Relaxed structures from a DFT study of Si3Ge (P-4m2) with Ga on 2.08% of the Si sites (7.5×10²⁰ cm⁻³); ordered alloy, periodic array of neutral dopants, site beside 2 Si and 2 Ge, at the undoped r2SCAN lattice

They can include metastable forms, forms that only their symmetry keeps from distorting, and reference structures, such as a clean host or a free molecule. Many lattices were held, and may come from another functional.

A doped cell (1 Ga, 16 Ge and 47 Si atoms), relaxed in r2SCAN on the undoped crystal's lattice:
64
Lattice="0 0 -10.9852 7.7711 7.7711 5.4926 7.7711 -7.7711 -5.4926" pbc="T T T"
Si 7.751 -5.828 -15.087
Si 5.838 -3.894 -12.384
Si 9.714 -3.866 -12.376
Ge 3.89 -3.881 -10.985
Ge 7.78 -3.873 -10.977
Ge 11.648 -3.873 -10.977
Si 7.774 -5.828 -9.587
Si 3.877 -1.933 -9.586
Si 7.761 -1.937 -9.571
Si 11.666 -1.937 -9.571
Si 3.905 1.943 -9.595
Si 7.779 1.943 -9.58
Si 11.649 1.943 -9.58
Si 5.834 1.943 -8.253
Si 13.594 1.943 -8.253
Si 5.83 -5.828 -8.241
Si 5.815 -1.929 -8.239
Si 9.714 -1.944 -8.237
Ga 1.943 1.943 -8.239
Si 9.714 1.943 -8.238
Si 5.822 -3.876 -6.907
Si 9.714 -3.889 -6.89
Si 1.943 -0.02 -6.883
Si 5.818 0.008 -6.892
Si 9.714 -0.001 -6.892
Si 13.609 0.008 -6.892
Si 5.818 3.877 -6.892
Si 9.714 3.887 -6.892
Ge 3.885 -3.886 -5.493
Ge 7.758 -3.894 -5.501
Ge 3.877 -0.013 -5.484
Ge 7.767 -0.004 -5.493
Ge 11.661 -0.004 -5.493
Ge 7.767 3.89 -5.493
Si 7.779 -1.953 -4.094
Si 11.648 -1.953 -4.094
Si 3.895 -1.949 -4.079
Si 3.882 1.943 -4.095
Si 7.77 1.943 -4.093
Si 11.658 1.943 -4.093
Si 7.779 5.838 -4.094
Si 5.842 -1.956 -2.746
Si 1.943 -1.941 -2.744
Si 9.714 -1.937 -2.732
Si 1.943 1.943 -2.746
Si 5.827 1.943 -2.749
Si 9.714 1.943 -2.747
Si 5.842 5.842 -2.746
Si 9.714 5.823 -2.732
Si 1.943 0.003 -1.398
Si 5.834 -0.01 -1.414
Si 9.714 0.008 -1.405
Si 13.593 -0.01 -1.414
Si 5.834 3.895 -1.414
Si 9.714 3.878 -1.405
Ge 3.898 0.009 -0.009
Ge 7.771 0 0
Ge 11.656 0 0
Ge 15.529 0.009 -0.009
Ge 3.898 3.877 -0.009
Ge 7.771 3.885 0
Ge 7.78 7.758 0.009
Si 7.761 5.822 1.414
Si 5.815 5.815 2.746

A doped cell (1 Ga, 16 Ge and 47 Si atoms), relaxed in r2SCAN on the undoped crystal's lattice:
64
Lattice="0 0 -10.9852 7.7711 7.7711 5.4926 7.7711 -7.7711 -5.4926" pbc="T T T"
Ga 7.774 -5.825 -15.066
Si 5.815 -3.893 -12.38
Si 9.729 -3.892 -12.38
Ge 7.772 -7.764 -10.991
Ge 3.88 -3.873 -10.975
Ge 7.772 -3.888 -10.992
Ge 11.664 -3.873 -10.975
Si 7.772 -5.826 -9.583
Si 3.874 -1.927 -9.584
Si 7.772 -1.943 -9.587
Si 11.67 -1.927 -9.584
Si 3.894 1.945 -9.574
Si 7.772 1.945 -9.584
Si 11.651 1.945 -9.574
Si 5.82 -1.935 -8.252
Si 9.724 -1.935 -8.252
Si 5.832 -5.826 -8.238
Si 9.713 -5.826 -8.238
Si 1.936 -1.929 -8.237
Si 13.608 -1.929 -8.237
Si 1.973 1.945 -8.224
Si 5.837 1.945 -8.244
Si 9.708 1.945 -8.244
Si 13.574 1.946 -8.225
Si 5.838 -3.871 -6.907
Si 9.706 -3.871 -6.907
Si 1.958 0.012 -6.887
Si 5.83 0.002 -6.896
Si 9.715 0.002 -6.896
Si 13.586 0.012 -6.888
Si 5.83 3.887 -6.897
Si 9.714 3.887 -6.897
Ge 3.896 -3.89 -5.499
Ge 7.772 -3.876 -5.51
Ge 11.648 -3.89 -5.498
Ge 3.893 -0.007 -5.482
Ge 7.772 0.006 -5.49
Ge 11.652 -0.007 -5.482
Ge 7.772 3.884 -5.49
Si 3.899 -1.954 -4.091
Si 11.645 -1.953 -4.091
Si 7.772 -1.945 -4.106
Si 3.886 1.945 -4.09
Si 7.772 1.945 -4.09
Si 11.658 1.946 -4.09
Si 7.772 5.835 -4.106
Si 1.953 -1.947 -2.759
Si 13.592 -1.946 -2.759
Si 5.837 -1.952 -2.745
Si 9.707 -1.952 -2.745
Si 5.829 1.945 -2.744
Si 9.715 1.945 -2.744
Si 1.934 -0.01 -1.415
Si 5.826 -0.003 -1.405
Si 9.719 -0.003 -1.405
Si 13.61 -0.01 -1.414
Si 5.826 3.893 -1.405
Si 9.719 3.893 -1.405
Ge 3.876 0.009 -0.006
Ge 7.772 0.001 -0.004
Ge 11.668 0.01 -0.007
Ge 7.773 3.888 -0.004
Si 7.772 5.833 1.399
Ge 7.772 7.767 5.476
